Relaxed crystal structures

NbV2B6 (P6/mmm), relaxed in PBE:
{"group": "P6/mmm", "cell": {"a": 3.034, "c": 9.396}, "sites": [["Nb", "1a", 0, 0, 0], ["V", "2e", 0, 0, 0.3406], ["B", "4h", "1/3", "2/3", 0.1805], ["B", "2d", "1/3", "2/3", 0.5]]}

Ta2NbB6 (P6/mmm), relaxed in PBE:
{"group": "P6/mmm", "cell": {"a": 3.1, "c": 9.995}, "sites": [["Nb", "1a", 0, 0, 0], ["Ta", "2e", 0, 0, 0.3343], ["B", "4h", "1/3", "2/3", 0.1679], ["B", "2d", "1/3", "2/3", 0.5]]}

NbB3C3 (Pm-3n), relaxed in PBE:
{"group": "Pm-3n", "cell": {"a": 4.732}, "sites": [["Nb", "2a", 0, 0, 0], ["B", "6c", 0.25, 0, 0.5], ["C", "6d", 0.25, 0.5, 0]]}

ScB3C3 (Pm-3n), relaxed in PBE:
{"group": "Pm-3n", "cell": {"a": 4.724}, "sites": [["Sc", "2a", 0, 0, 0], ["B", "6c", 0.25, 0, 0.5], ["C", "6d", 0.25, 0.5, 0]]}

NbB4N4 (P3m1), relaxed in PBE:
{"group": "P3m1", "cell": {"a": 2.614, "c": 11.038}, "sites": [["Nb", "1a", 0, 0, 0], ["N", "1a", 0, 0, 0.1957], ["B", "1b", "1/3", "2/3", 0.239], ["N", "1b", "1/3", "2/3", 0.385], ["B", "1c", "2/3", "1/3", 0.4298], ["N", "1c", "2/3", "1/3", 0.5747], ["B", "1a", 0, 0, 0.6195], ["N", "1a", 0, 0, 0.7645], ["B", "1b", "1/3", "2/3", 0.8109]]}

NbVB8 (Pmmm), relaxed in PBE:
{"group": "Pmmm", "cell": {"a": 5.023, "b": 5.737, "c": 2.964}, "sites": [["Nb", "1a", 0, 0, 0], ["V", "1h", 0.5, 0.5, 0.5], ["B", "4y", 0.2017, 0.3469, 0], ["B", "4z", 0.3153, 0.1647, 0.5]]}

Ti2NbB6 (P6/mmm), relaxed in PBE:
{"group": "P6/mmm", "cell": {"a": 3.059, "c": 9.769}, "sites": [["Nb", "1a", 0, 0, 0], ["Ti", "2e", 0, 0, 0.3349], ["B", "4h", "1/3", "2/3", 0.1737], ["B", "2d", "1/3", "2/3", 0.5]]}
